Relaxed point defects in Se2In3As (P3m1)

Each is one defect in a periodic cell, named by the atoms that it adds and removes. Nearby atoms may have rearranged, and its site needn't be the most stable one. Unless it was free, the lattice is the bulk crystal's, which may come from another functional.

One In vacancy (As9In26Se18, charge +1), relaxed in r2SCAN+rVV10:
53
Lattice="-12.4134 0 0 -6.2067 -10.7503 0 -6.2067 3.5834 11.7762" pbc="T T T"
Se -12.478 -7.166 0.029
Se -8.254 -7.179 0.046
Se -4.184 -7.169 0.011
Se -8.292 -0.019 -0.001
Se -18.589 -10.692 0.062
Se -10.377 -3.46 0.098
In -10.369 -8.339 1.124
In -8.313 -4.762 1.133
In -4.154 -4.776 1.119
In -6.212 -1.179 1.139
In -2.047 -1.159 1.116
In -14.546 -8.388 1.173
In -12.429 -4.759 1.15
In -6.208 -8.331 1.343
In -10.334 -1.097 1.375
As -10.365 -8.413 3.692
As -16.559 -4.758 3.685
As -12.456 -4.815 3.721
As -8.291 -4.766 3.698
As -6.17 -1.28 3.704
As -14.382 -1.172 3.688
As -14.823 -8.659 3.752
As -18.183 -8.556 3.892
As -10.291 -0.559 3.938
In -14.609 -6.153 4.687
In -18.639 -6.078 4.652
In -10.364 -6.017 4.713
In -12.293 -2.356 4.712
In -8.427 -2.323 4.653
In -6.326 1.116 4.69
In -14.371 1.237 4.687
In -16.482 -2.4 4.786
In -18.6 -5.848 7.444
In -8.147 -2.453 7.441
In -10.327 -5.99 7.502
In -14.507 -5.926 7.477
In -12.441 -2.422 7.508
In -6.144 1.113 7.482
In -14.53 1.156 7.481
In -16.509 -2.397 7.574
In -10.353 1.176 8.373
Se -12.414 -4.801 8.714
Se -16.552 2.367 8.734
Se -12.5 2.48 8.74
Se -20.689 -4.79 8.755
Se -16.532 -4.771 8.791
Se -10.291 -1.334 8.761
Se -18.577 -1.227 8.784
Se -14.446 -1.192 8.774
Se -8.169 2.422 8.769
Se -16.553 -7.155 11.759
Se -12.432 0.016 11.763
Se -8.288 0.023 11.764

One In vacancy (As9In26Se18, charge -1), loosely relaxed in r2SCAN+rVV10:
53
Lattice="-12.4134 0 0 -6.2067 -10.7503 0 -6.2067 3.5834 11.7762" pbc="T T T"
Se -8.238 -7.185 0.048
Se -12.546 -7.206 0.113
Se -10.371 -3.411 0.118
Se -14.564 -10.678 0.214
Se -16.558 -7.231 0.177
Se -12.398 0.042 0.151
In -10.375 -8.359 1.092
In -8.309 -4.753 1.113
In -4.163 -4.763 1.144
In -12.446 -4.747 1.097
In -2.107 -1.192 1.136
In -6.223 -1.186 1.16
In -6.244 -8.341 1.447
In -10.388 -1.103 1.525
In -14.543 -8.35 1.555
As -10.302 -8.379 3.65
As -16.556 -4.818 3.7
As -8.245 -4.763 3.672
As -12.385 -4.749 3.658
As -14.545 -1.248 3.691
As -6.229 -1.207 3.717
As -18.244 -8.664 3.98
As -14.718 -8.518 4.14
As -10.403 -0.743 4.108
In -18.626 -6.128 4.625
In -14.398 1.183 4.643
In -14.431 -5.99 4.695
In -10.32 -5.978 4.677
In -12.387 -2.343 4.685
In -8.38 -2.348 4.68
In -6.179 1.217 4.71
In -16.603 -2.443 4.767
In -10.24 1.175 6.72
In -18.603 -5.92 7.417
In -14.511 1.148 7.429
In -10.324 -5.976 7.492
In -14.454 -5.87 7.476
In -12.472 -2.425 7.467
In -8.18 -2.444 7.462
In -6.065 1.15 7.488
In -16.54 -2.404 7.558
Se -10.32 -1.04 8.339
Se -12.212 2.277 8.283
Se -8.337 2.325 8.351
Se -20.667 -4.807 8.747
Se -16.552 -4.786 8.783
Se -12.361 -4.777 8.777
Se -18.586 -1.209 8.796
Se -14.485 -1.194 8.78
Se -16.479 2.41 8.774
Se -16.582 -7.171 11.712
Se -12.428 0.023 11.73
Se -8.32 0.015 11.71

One In vacancy (As9In26Se18, charge -3), relaxed in r2SCAN+rVV10:
53
Lattice="-12.4134 0 0 -6.2067 -10.7503 0 -6.2067 3.5834 11.7762" pbc="T T T"
Se -8.237 -7.179 0.006
Se -18.603 -10.711 0.054
Se -14.554 -10.697 0.08
Se -16.561 -7.201 0.067
In -10.352 -8.333 1.101
In -12.413 -4.763 1.09
In -8.305 -4.774 1.117
In -4.157 -4.798 1.134
In -6.265 -1.158 1.141
In -2.067 -1.164 1.115
In -6.213 -8.358 1.382
In -14.463 -8.319 1.362
In -10.377 -1.189 1.367
As -10.314 -8.397 3.66
As -16.555 -4.834 3.698
As -12.41 -4.761 3.652
As -8.233 -4.771 3.676
As -14.52 -1.229 3.679
As -6.252 -1.189 3.704
As -18.237 -8.655 3.899
As -14.778 -8.535 3.888
As -10.405 -0.748 3.884
In -18.62 -6.163 4.649
In -12.335 -2.325 4.649
In -8.437 -2.319 4.641
In -14.444 -6.08 4.673
In -10.326 -5.981 4.653
In -16.603 -2.43 4.701
In -14.367 1.208 4.656
In -6.279 1.265 4.669
In -10.292 1.191 6.871
In -8.303 -2.388 7.443
In -18.623 -6.017 7.45
In -14.424 -5.99 7.472
In -10.321 -5.975 7.463
In -16.549 -2.402 7.489
In -12.379 -2.398 7.451
In -14.459 1.209 7.455
In -6.182 1.228 7.467
Se -10.346 -1.18 8.627
Se -12.376 2.351 8.613
Se -8.241 2.39 8.642
Se -20.674 -4.779 8.685
Se -16.53 -4.796 8.689
Se -12.367 -4.776 8.707
Se -18.614 -1.193 8.686
Se -14.475 -1.208 8.69
Se -16.518 2.402 8.709
Se -16.583 -7.157 11.741
Se -18.644 -3.574 11.744
Se -8.304 0.015 11.736
Se -12.429 0.026 11.756
Se -16.558 0.069 11.761

One In vacancy (As9In26Se18, charge -2, atomic moments summing to 0.6 μB), loosely relaxed in r2SCAN+rVV10:
53
Lattice="-12.4134 0 0 -6.2067 -10.7503 0 -6.2067 3.5834 11.7762" pbc="T T T"
Se -12.472 -7.175 0.004
Se -8.225 -7.184 0.013
Se -10.352 -3.464 0.032
Se -18.612 -10.717 0.083
Se -14.542 -10.697 0.114
Se -16.558 -7.214 0.102
In -10.355 -8.341 1.086
In -12.418 -4.757 1.083
In -8.304 -4.768 1.106
In -4.158 -4.784 1.131
In -6.238 -1.176 1.142
In -2.088 -1.181 1.123
In -6.222 -8.357 1.401
In -14.48 -8.333 1.412
In -10.375 -1.146 1.423
As -10.302 -8.386 3.643
As -12.394 -4.752 3.642
As -16.554 -4.828 3.689
As -8.234 -4.766 3.664
As -14.53 -1.24 3.68
As -6.239 -1.198 3.7
As -18.232 -8.668 3.928
As -14.756 -8.534 3.954
As -10.404 -0.724 3.969
In -18.621 -6.153 4.62
In -14.433 -6.051 4.649
In -10.321 -5.978 4.649
In -12.348 -2.328 4.645
In -8.418 -2.326 4.633
In -14.377 1.197 4.636
In -16.604 -2.439 4.721
In -6.239 1.252 4.653
In -10.317 1.187 6.962
In -18.62 -5.955 7.416
In -14.443 -5.928 7.439
In -12.437 -2.42 7.436
In -8.238 -2.422 7.426
In -14.51 1.174 7.428
In -6.129 1.187 7.442
In -10.327 -5.976 7.459
In -16.548 -2.405 7.509
Se -10.338 -1.139 8.505
Se -12.344 2.336 8.493
Se -8.29 2.363 8.503
Se -20.679 -4.79 8.705
Se -16.537 -4.794 8.719
Se -12.373 -4.782 8.723
Se -18.605 -1.197 8.719
Se -14.484 -1.206 8.721
Se -16.519 2.406 8.726
Se -16.578 -7.16 11.721
Se -12.427 0.02 11.735
Se -8.306 0.012 11.721

One As vacancy (As8In27Se18, charge +1), relaxed in r2SCAN+rVV10:
53
Lattice="-12.4134 0 0 -6.2067 -10.7503 0 -6.2067 3.5834 11.7762" pbc="T T T"
Se -10.326 -3.545 0.026
Se -18.622 -10.567 0.226
Se -16.677 -7.234 0.179
Se -8.16 -7.235 0.196
In -10.349 -8.352 1.144
In -14.497 -8.346 1.143
In -12.426 -4.76 1.092
In -6.216 -1.195 1.09
In -8.283 -4.784 1.184
In -4.139 -4.785 1.16
In -10.354 -1.161 1.191
In -2.076 -1.158 1.158
In -6.214 -8.317 1.804
As -12.402 -4.758 3.649
As -14.505 -8.358 3.715
As -10.305 -8.377 3.717
As -16.597 -4.859 3.737
As -6.198 -1.211 3.652
As -14.465 -1.116 3.733
As -8.198 -4.854 3.754
As -10.334 -1.136 3.761
In -18.614 -6.331 4.679
In -14.445 -5.953 4.73
In -10.356 -5.961 4.715
In -12.409 -2.392 4.727
In -14.321 1.329 4.737
In -16.577 -2.397 4.752
In -8.229 -2.401 4.76
In -6.209 1.141 4.761
In -10.445 1.294 4.782
In -18.625 -6.046 7.543
In -14.439 -5.953 7.512
In -10.394 -5.957 7.501
In -16.572 -2.383 7.531
In -12.421 -2.43 7.509
In -8.246 -2.386 7.538
In -6.207 1.162 7.539
In -14.46 1.219 7.579
In -10.393 1.223 7.627
Se -20.687 -4.799 8.703
Se -16.558 -4.801 8.699
Se -14.483 -1.189 8.716
Se -10.342 -1.202 8.716
Se -16.561 2.395 8.729
Se -8.27 2.397 8.731
Se -12.413 -4.775 8.796
Se -18.614 -1.201 8.794
Se -12.429 2.388 8.853
Se -16.556 -7.149 11.749
Se -20.71 -7.147 11.766
Se -18.627 -3.586 11.758
Se -12.42 -0.02 11.771
Se -8.306 0.04 11.773

One As vacancy (As8In27Se18, charge -1), relaxed in r2SCAN+rVV10:
53
Lattice="-12.4134 0 0 -6.2067 -10.7503 0 -6.2067 3.5834 11.7762" pbc="T T T"
Se -14.541 -10.682 0.033
Se -10.335 -10.69 0.013
Se -8.311 -7.105 0.048
Se -6.223 -3.551 0.001
Se -10.402 -3.429 0
Se -12.43 -7.189 0.079
Se -16.581 -7.125 0.086
Se -18.642 -10.355 0.411
In -12.432 -4.734 1.093
In -8.363 -4.702 1.135
In -4.095 -4.712 1.136
In -6.23 -1.145 1.093
In -10.318 -8.318 1.247
In -2.057 -1.075 1.23
In -14.54 -8.311 1.26
In -10.403 -1.074 1.261
In -6.263 -7.886 1.756
As -12.391 -4.91 3.652
As -16.561 -4.814 3.71
As -8.238 -4.765 3.705
As -6.204 -1.166 3.661
As -14.707 -8.494 3.825
As -10.067 -8.515 3.807
As -14.466 -1.209 3.792
As -10.354 -1.191 3.819
In -18.629 -6.374 4.328
In -10.286 -6.056 4.688
In -14.485 -6.049 4.713
In -12.404 -2.531 4.718
In -16.601 -2.396 4.757
In -8.238 -2.37 4.77
In -13.918 1.176 4.819
In -10.878 1.213 4.819
In -6.189 1.203 4.756
In -18.622 -6.176 7.275
In -14.429 -5.999 7.503
In -10.369 -5.994 7.483
In -12.399 -2.456 7.52
In -16.569 -2.42 7.535
In -8.246 -2.412 7.546
In -14.473 1.173 7.593
In -10.308 1.162 7.584
In -6.189 1.166 7.56
Se -20.604 -4.875 8.598
Se -16.617 -4.882 8.59
Se -12.394 -4.817 8.785
Se -14.477 -1.263 8.756
Se -10.326 -1.269 8.778
Se -18.606 -1.223 8.804
Se -16.557 2.392 8.78
Se -12.4 2.382 8.816
Se -8.222 2.391 8.79
Se -8.265 0.14 11.772

One As vacancy (As8In27Se18, charge -3), relaxed in r2SCAN+rVV10:
53
Lattice="-12.4134 0 0 -6.2067 -10.7503 0 -6.2067 3.5834 11.7762" pbc="T T T"
Se -14.523 -10.713 0.042
Se -6.224 -3.589 0.043
Se -10.342 -10.725 0.053
Se -6.246 -10.644 0.127
Se -12.386 -7.208 0.08
Se -2.109 -3.52 0.055
Se -8.175 -7.232 0.192
In -12.448 -4.776 1.123
In -10.425 -1.191 1.133
In -6.229 -1.179 1.131
In -14.523 -8.305 1.229
In -8.316 -4.818 1.17
In -4.134 -4.803 1.216
In -10.28 -8.342 1.269
In -2.039 -1.139 1.256
In -18.386 -8.259 1.841
As -12.539 -4.854 3.688
As -8.338 -4.732 3.732
As -10.341 -1.28 3.695
As -6.195 -1.194 3.703
As -14.687 -8.493 3.798
As -10.144 -8.493 3.833
As -16.767 -4.891 3.783
As -14.48 -0.963 3.821
In -10.894 1.16 4.527
In -18.916 -6.44 4.562
In -14.625 -6.05 4.737
In -10.408 -6.017 4.671
In -16.528 -2.402 4.735
In -12.474 -2.426 4.67
In -6.208 1.21 4.739
In -8.257 -2.366 4.782
In -20.02 -9.154 4.859
In -18.526 -5.978 7.399
In -10.319 1.221 7.382
In -14.444 -5.955 7.532
In -10.335 -5.962 7.474
In -16.515 -2.388 7.537
In -12.386 -2.407 7.476
In -6.182 1.211 7.537
In -8.273 -2.39 7.556
In -14.411 1.207 7.58
Se -20.656 -4.801 8.69
Se -12.38 -4.772 8.749
Se -10.344 -1.184 8.719
Se -8.236 2.405 8.745
Se -16.486 -4.748 8.777
Se -18.6 -1.194 8.765
Se -14.437 -1.23 8.767
Se -16.538 2.419 8.762
Se -12.317 2.42 8.793
Se -22.694 -3.518 11.769
Se -16.579 -0.013 11.756

One Se vacancy (As9In27Se17, charge +2), relaxed in r2SCAN+rVV10:
53
Lattice="-12.4134 0 0 -6.2067 -10.7503 0 -6.2067 3.5834 11.7762" pbc="T T T"
Se -16.572 -7.153 0.049
Se -8.279 -7.151 0.049
Se -12.429 -7.126 0.017
Se -14.473 -3.564 0.007
Se -10.378 -3.561 0.005
Se -6.212 -3.534 0.02
Se -8.25 0.003 0.016
Se -4.172 0.003 0.024
Se -18.626 -10.709 0.054
In -10.375 -8.347 1.15
In -8.298 -4.735 1.136
In -4.134 -4.741 1.144
In -14.477 -8.35 1.155
In -6.219 -8.336 1.208
In -12.425 -4.754 1.203
In -10.337 -1.183 1.152
In -6.213 -1.179 1.233
In -2.086 -1.186 1.155
As -14.465 -8.373 3.725
As -10.378 -8.355 3.718
As -16.51 -4.765 3.708
As -8.33 -4.754 3.701
As -14.461 -1.235 3.723
As -10.334 -1.241 3.724
As -18.627 -8.347 3.787
As -12.421 -4.799 3.765
As -6.191 -1.208 3.786
In -18.63 -5.91 4.62
In -14.512 1.174 4.642
In -10.338 1.165 4.646
In -14.49 -5.999 4.784
In -10.345 -5.986 4.787
In -16.529 -2.397 4.792
In -12.4 -2.41 4.787
In -8.261 -2.394 4.798
In -6.207 1.182 4.795
In -18.618 -5.495 7.391
In -14.863 0.95 7.415
In -9.956 0.946 7.419
In -14.469 -5.989 7.566
In -10.343 -5.987 7.57
In -16.539 -2.404 7.592
In -12.398 -2.428 7.571
In -8.258 -2.404 7.596
In -6.198 1.164 7.592
Se -20.685 -4.788 8.849
Se -16.538 -4.789 8.841
Se -12.406 -4.807 8.807
Se -18.603 -1.217 8.821
Se -14.467 -1.224 8.842
Se -10.326 -1.23 8.848
Se -16.551 2.368 8.841
Se -8.257 2.366 8.837

One Se vacancy (As9In27Se17, charge -2), relaxed in r2SCAN+rVV10:
53
Lattice="-12.4134 0 0 -6.2067 -10.7503 0 -6.2067 3.5834 11.7762" pbc="T T T"
Se -10.333 -3.737 0.016
Se -12.568 -7.237 0.079
Se -4.299 -7.232 0.106
Se -6.237 -3.577 0.083
Se -14.464 -3.464 0.086
Se -8.456 -0.075 0.134
Se -4.04 -0.016 0.124
In -6.592 -8.714 0.908
In -1.367 -0.813 1.025
In -12.467 -4.807 1.139
In -4.111 -4.777 1.141
In -10.838 -1.321 1.063
In -14.658 -8.435 1.224
In -10.414 -8.358 1.155
In -6.218 -1.143 1.152
In -8.291 -4.754 1.291
As -18.578 -8.359 3.581
As -14.367 -1.129 3.617
As -10.296 -8.37 3.733
As -16.536 -4.764 3.721
As -12.401 -4.732 3.719
As -10.28 -1.188 3.675
As -6.166 -1.208 3.73
As -14.476 -8.372 3.789
As -8.256 -4.784 3.842
In -14.456 -5.949 4.749
In -16.424 -2.336 4.671
In -18.571 -6.046 4.753
In -10.38 -5.985 4.771
In -8.259 -2.353 4.796
In -12.348 -2.317 4.777
In -14.374 1.217 4.759
In -10.387 1.179 4.763
In -6.163 1.187 4.758
In -18.606 -5.989 7.545
In -14.478 -5.96 7.544
In -16.493 -2.363 7.487
In -10.369 -5.978 7.57
In -12.381 -2.399 7.571
In -8.26 -2.386 7.581
In -14.483 1.23 7.563
In -10.357 1.189 7.574
In -6.192 1.189 7.553
Se -16.544 -4.745 8.748
Se -20.688 -4.796 8.771
Se -12.425 -4.791 8.835
Se -18.567 -1.211 8.766
Se -14.45 -1.172 8.768
Se -10.32 -1.192 8.829
Se -16.571 2.397 8.836
Se -12.405 2.398 8.831
Se -8.254 2.4 8.785
Se -14.686 -3.418 11.767

One Se vacancy (As9In27Se17, charge -4), relaxed in r2SCAN+rVV10:
53
Lattice="-12.4134 0 0 -6.2067 -10.7503 0 -6.2067 3.5834 11.7762" pbc="T T T"
Se -16.428 -7.034 0.041
Se -14.424 -10.704 0.106
Se -10.473 -10.68 0.052
Se -12.364 -7.071 0.145
Se -8.294 -7.114 0.127
Se -10.354 -3.469 0.13
Se -2.077 -3.509 0.064
Se -6.215 -3.556 0.199
In -6.152 -8.999 0.528
In -10.814 -0.811 0.912
In -1.655 -0.802 0.901
In -14.469 -8.312 1.16
In -10.304 -8.348 1.213
In -8.364 -4.765 1.239
In -4.066 -4.735 1.247
In -12.426 -4.633 1.195
In -6.216 -1.128 1.283
As -18.631 -8.51 3.398
As -14.538 -1.272 3.606
As -10.354 -1.22 3.603
As -14.493 -8.379 3.752
As -10.306 -8.408 3.796
As -16.6 -4.807 3.826
As -8.254 -4.785 3.821
As -12.42 -4.734 3.779
As -6.213 -1.237 3.854
In -18.646 -6.236 4.662
In -14.376 1.079 4.713
In -10.429 1.148 4.691
In -14.478 -5.983 4.765
In -10.36 -5.989 4.753
In -8.375 -2.355 4.816
In -12.435 -2.284 4.765
In -6.213 1.19 4.79
In -16.498 -2.389 4.862
In -18.615 -6.076 7.477
In -10.348 -5.984 7.547
In -14.475 1.139 7.521
In -10.35 1.182 7.502
In -14.47 -5.975 7.561
In -16.564 -2.405 7.637
In -12.431 -2.374 7.562
In -8.287 -2.386 7.602
In -6.209 1.188 7.586
Se -20.657 -4.827 8.747
Se -16.572 -4.84 8.776
Se -12.401 -4.786 8.828
Se -10.365 -1.173 8.813
Se -12.418 2.323 8.794
Se -16.538 2.383 8.803
Se -8.279 2.394 8.812
Se -18.628 -1.184 8.854
Se -14.484 -1.205 8.859

One Se vacancy (As9In27Se17, charge -3, atomic moments summing to 0.6 μB), relaxed in r2SCAN+rVV10:
53
Lattice="-12.4134 0 0 -6.2067 -10.7503 0 -6.2067 3.5834 11.7762" pbc="T T T"
Se -8.416 -7.022 0.036
Se -12.45 -7.168 0.119
Se -16.521 -7.108 0.053
Se -10.347 -3.579 0.074
Se -6.224 -3.553 0.142
Se -14.491 -3.532 0.063
Se -8.339 0.006 0.129
Se -4.114 0.023 0.122
In -6.352 -8.906 0.553
In -10.919 -1.018 0.972
In -1.602 -0.964 1.055
In -14.554 -8.362 1.211
In -10.333 -8.331 1.205
In -4.109 -4.77 1.209
In -12.425 -4.733 1.158
In -6.228 -1.121 1.212
In -8.333 -4.74 1.265
As -18.603 -8.444 3.409
As -10.314 -1.192 3.624
As -12.406 -4.731 3.741
As -14.468 -1.202 3.696
As -14.486 -8.374 3.791
As -10.299 -8.378 3.783
As -16.564 -4.792 3.785
As -8.237 -4.78 3.829
As -6.193 -1.212 3.788
In -18.603 -6.181 4.689
In -14.35 1.189 4.73
In -10.434 1.174 4.719
In -14.454 -5.962 4.764
In -10.358 -5.968 4.762
In -16.5 -2.379 4.794
In -12.364 -2.306 4.773
In -8.32 -2.346 4.799
In -6.185 1.191 4.785
In -18.609 -6.045 7.498
In -14.463 1.202 7.538
In -10.357 1.188 7.53
In -14.47 -5.966 7.559
In -10.351 -5.976 7.56
In -16.535 -2.394 7.584
In -12.399 -2.384 7.566
In -8.272 -2.383 7.587
In -6.198 1.185 7.578
Se -20.661 -4.809 8.752
Se -16.562 -4.808 8.769
Se -12.406 -4.783 8.837
Se -18.601 -1.198 8.822
Se -14.465 -1.179 8.799
Se -10.341 -1.179 8.818
Se -16.549 2.393 8.817
Se -12.402 2.364 8.829
Se -8.267 2.396 8.795

One interstitial In atom (As9In28Se18, charge +1), relaxed in r2SCAN+rVV10:
55
Lattice="-12.4134 0 0 -6.2067 -10.7503 0 -6.2067 3.5834 11.7762" pbc="T T T"
Se -6.254 -10.74 0.003
Se -8.247 -0.002 0.004
Se -14.426 -3.574 0.221
Se -6.237 -3.56 0.163
Se -4.145 0.041 0.197
In -14.461 -8.315 1.072
In -6.269 -8.308 1.077
In -10.357 -1.23 1.071
In -10.366 -8.235 1.171
In -8.354 -4.801 1.203
In -12.339 -4.819 1.281
In -4.14 -4.794 1.287
In -6.259 -1.151 1.316
In -2.026 -1.143 1.322
As -18.678 -8.321 3.639
As -14.425 -8.336 3.635
As -10.331 -1.273 3.632
As -10.351 -8.359 3.731
As -16.542 -4.774 3.817
As -12.36 -4.817 3.831
As -8.315 -4.815 3.755
As -6.206 -1.217 3.849
As -14.462 -1.204 3.852
In -10.347 1.185 4.391
In -18.637 -5.967 4.766
In -14.467 -5.991 4.781
In -12.372 -2.411 4.788
In -8.296 -2.435 4.778
In -14.492 1.222 4.766
In -6.2 1.207 4.771
In -10.32 -6.033 4.892
In -16.537 -2.397 4.862
In -10.333 1.184 7.126
In -18.627 -5.918 7.541
In -14.552 1.161 7.541
In -6.129 1.156 7.548
In -14.479 -5.916 7.555
In -8.227 -2.46 7.554
In -16.546 -2.408 7.643
In -12.456 -2.443 7.56
In -10.339 -6.014 7.664
Se -10.332 -1.132 8.596
Se -12.358 2.344 8.57
Se -8.313 2.342 8.593
Se -16.554 -4.814 8.822
Se -12.417 -4.789 8.847
Se -18.637 -1.202 8.803
Se -14.459 -1.191 8.807
Se -20.669 -4.799 8.857
Se -16.542 2.341 8.877
In -10.334 1.21 10.335
Se -18.621 -3.515 11.715
Se -14.533 -3.528 11.713
Se -10.365 -3.514 11.772
Se -16.58 -0.044 11.754

One interstitial In atom (As9In28Se18, charge +3), relaxed in r2SCAN+rVV10:
55
Lattice="-12.4134 0 0 -6.2067 -10.7503 0 -6.2067 3.5834 11.7762" pbc="T T T"
Se -4.165 -7.087 0.007
Se -14.566 -3.528 0.232
Se -6.15 -3.536 0.194
Se -4.145 -0.041 0.192
In -14.469 -8.336 1.031
In -10.358 -1.242 1.02
In -6.267 -8.326 1.061
In -10.366 -8.264 1.213
In -12.356 -4.82 1.168
In -8.359 -4.815 1.17
In -4.16 -4.847 1.403
In -6.298 -1.128 1.357
In -2.014 -1.121 1.393
As -14.41 -8.361 3.596
As -18.676 -8.327 3.628
As -10.315 -1.313 3.585
As -12.427 -4.797 3.737
As -8.263 -4.782 3.736
As -10.347 -8.35 3.775
As -16.538 -4.779 3.934
As -14.453 -1.197 3.92
As -6.188 -1.202 3.88
In -10.338 1.153 4.284
In -14.45 -6.05 4.779
In -18.64 -6.004 4.789
In -10.338 -5.95 4.79
In -12.338 -2.415 4.787
In -8.286 -2.402 4.796
In -14.464 1.235 4.791
In -6.215 1.216 4.799
In -16.538 -2.373 4.911
In -10.298 1.16 7.008
In -10.353 -5.96 7.606
In -18.632 -5.9 7.591
In -14.47 -5.916 7.581
In -12.463 -2.429 7.581
In -8.198 -2.435 7.587
In -6.151 1.133 7.586
In -14.538 1.151 7.586
In -16.558 -2.368 7.685
Se -12.252 2.303 8.55
Se -10.334 -1.054 8.6
Se -8.399 2.314 8.605
Se -16.542 -4.796 8.814
Se -14.448 -1.191 8.848
Se -16.553 2.392 8.828
Se -20.696 -4.787 8.863
Se -12.41 -4.782 8.856
Se -18.643 -1.192 8.883
In -10.348 1.191 10.263
Se -18.596 -3.561 11.702
Se -14.552 -3.555 11.714
Se -16.567 -0.048 11.685
Se -14.448 3.564 11.739
Se -6.273 3.574 11.772

One interstitial In atom (As9In28Se18, charge -1), loosely relaxed in r2SCAN+rVV10:
55
Lattice="-12.4134 0 0 -6.2067 -10.7503 0 -6.2067 3.5834 11.7762" pbc="T T T"
Se -8.256 -7.072 0.106
Se -12.391 -7.033 0.094
Se -6.23 -3.501 0.069
Se -2.107 -3.51 0.071
Se -4.095 -0.074 0.144
Se -16.556 -7.187 0.227
In -10.234 -0.953 0.953
In -10.338 -8.377 1.099
In -8.335 -4.658 1.171
In -4.161 -4.715 1.214
In -12.406 -4.645 1.187
In -6.304 -8.373 1.323
In -14.344 -8.33 1.289
In -6.16 -1.163 1.325
In -2.117 -1.215 1.385
As -10.384 -1.268 3.606
As -10.316 -8.428 3.679
As -8.24 -4.751 3.736
As -12.486 -4.746 3.749
As -14.48 -8.404 3.834
As -16.568 -4.789 3.788
As -18.587 -8.413 3.868
As -14.481 -1.28 3.926
As -6.22 -1.25 3.875
In -10.363 -5.987 4.525
In -18.623 -5.995 4.808
In -14.514 -5.996 4.814
In -8.385 -2.366 4.824
In -10.314 1.012 4.81
In -14.486 1.153 4.81
In -6.167 1.174 4.788
In -16.575 -2.454 4.935
In -12.324 -2.395 4.897
In -10.37 -5.95 7.268
In -18.583 -6.009 7.587
In -14.541 -6.005 7.593
In -8.316 -2.336 7.592
In -14.438 1.105 7.58
In -10.343 1.104 7.586
In -6.277 1.127 7.558
In -16.587 -2.436 7.714
In -12.433 -2.368 7.661
Se -16.56 2.418 8.614
Se -20.744 -4.812 8.655
Se -12.384 -4.847 8.714
Se -12.392 2.337 8.782
Se -8.298 2.348 8.794
Se -16.561 -4.839 8.915
Se -18.666 -1.199 8.877
Se -14.509 -1.216 8.914
Se -10.356 -1.229 8.919
In -22.691 -6.197 10.582
Se -19.955 -6.787 11.595
Se -12.908 -6.974 11.761
Se -16.585 0.028 11.75

One interstitial In atom (As9In28Se18, charge -3), relaxed in r2SCAN+rVV10:
55
Lattice="-12.4134 0 0 -6.2067 -10.7503 0 -6.2067 3.5834 11.7762" pbc="T T T"
Se -4.229 -7.137 0.145
Se -2.126 -3.56 0.058
Se -6.37 -3.435 0.132
Se -8.049 -7.219 0.156
Se -4.006 -0.179 0.218
Se -10.483 -3.516 0.283
Se -12.26 -0.087 0.32
In -10.372 -8.435 0.884
In -12.606 -5.064 1.12
In -8.384 -4.802 1.157
In -4.261 -4.644 1.169
In -6.991 -0.985 1.197
In -14.161 -7.47 1.335
In -9.905 -1.19 1.317
In -1.982 -1.23 1.331
In -6.132 -8.441 1.398
As -10.446 -8.391 3.518
As -14.689 -8.548 3.712
As -12.539 -4.819 3.726
As -6.253 -1.214 3.714
As -16.566 -4.871 3.754
As -8.32 -4.757 3.757
As -18.694 -8.448 3.947
As -14.508 -1.304 3.902
As -10.5 -1.263 3.871
In -10.428 -6.029 4.588
In -14.685 1.148 4.743
In -6.293 1.207 4.677
In -14.505 -6.186 4.781
In -18.683 -5.989 4.763
In -16.648 -2.477 4.789
In -8.341 -2.336 4.791
In -12.465 -2.532 4.957
In -10.439 1.053 4.997
In -10.492 -6.055 7.353
In -18.634 -6.075 7.539
In -14.513 -6.104 7.54
In -14.588 1.108 7.539
In -6.288 1.201 7.465
In -16.655 -2.471 7.587
In -8.384 -2.294 7.551
In -12.498 -2.48 7.723
In -10.431 1.128 7.758
Se -20.811 -4.808 8.57
Se -16.555 -4.909 8.744
Se -18.699 -1.142 8.735
Se -12.443 -4.935 8.821
Se -14.607 -1.253 8.848
Se -12.576 2.341 8.85
Se -16.611 2.385 8.765
Se -8.29 2.318 8.858
Se -10.425 -1.276 8.958
In -21.925 -6.189 10.884
Se -17.612 -3.016 11.176
Se -19.272 -5.884 11.692

One interstitial In atom (As9In28Se18, charge +2, atomic moments summing to 0.7 μB), relaxed in r2SCAN+rVV10:
55
Lattice="-12.4134 0 0 -6.2067 -10.7503 0 -6.2067 3.5834 11.7762" pbc="T T T"
Se -4.16 -7.087 0.004
Se -0.059 -0.001 -0.001
Se -14.501 -3.552 0.224
Se -6.19 -3.549 0.184
Se -4.142 -0.005 0.2
In -14.465 -8.328 1.046
In -10.355 -1.234 1.034
In -6.265 -8.318 1.07
In -10.365 -8.256 1.193
In -12.348 -4.818 1.214
In -8.356 -4.807 1.181
In -6.279 -1.139 1.344
In -4.149 -4.822 1.359
In -2.016 -1.137 1.365
As -14.42 -8.355 3.61
As -18.676 -8.327 3.633
As -10.318 -1.302 3.598
As -8.286 -4.797 3.741
As -10.348 -8.355 3.754
As -12.398 -4.81 3.774
As -16.54 -4.778 3.889
As -14.451 -1.201 3.893
As -6.19 -1.209 3.871
In -10.343 1.158 4.332
In -18.642 -5.991 4.78
In -14.456 -6.031 4.781
In -10.33 -5.986 4.833
In -12.347 -2.419 4.785
In -8.286 -2.419 4.788
In -14.478 1.23 4.783
In -6.21 1.214 4.786
In -16.531 -2.384 4.896
In -10.319 1.174 7.06
In -10.348 -5.982 7.626
In -18.635 -5.902 7.568
In -14.475 -5.914 7.568
In -12.459 -2.435 7.57
In -8.216 -2.441 7.574
In -14.549 1.159 7.567
In -6.146 1.152 7.571
In -16.553 -2.385 7.672
Se -10.336 -1.086 8.602
Se -12.302 2.325 8.556
Se -8.367 2.328 8.602
Se -16.549 -4.806 8.818
Se -18.642 -1.191 8.844
Se -14.451 -1.189 8.829
Se -20.689 -4.788 8.861
Se -12.414 -4.784 8.85
Se -16.551 2.374 8.854
In -10.348 1.201 10.295
Se -18.606 -3.541 11.708
Se -14.541 -3.544 11.717
Se -16.572 -0.046 11.711
Se -14.445 3.569 11.753
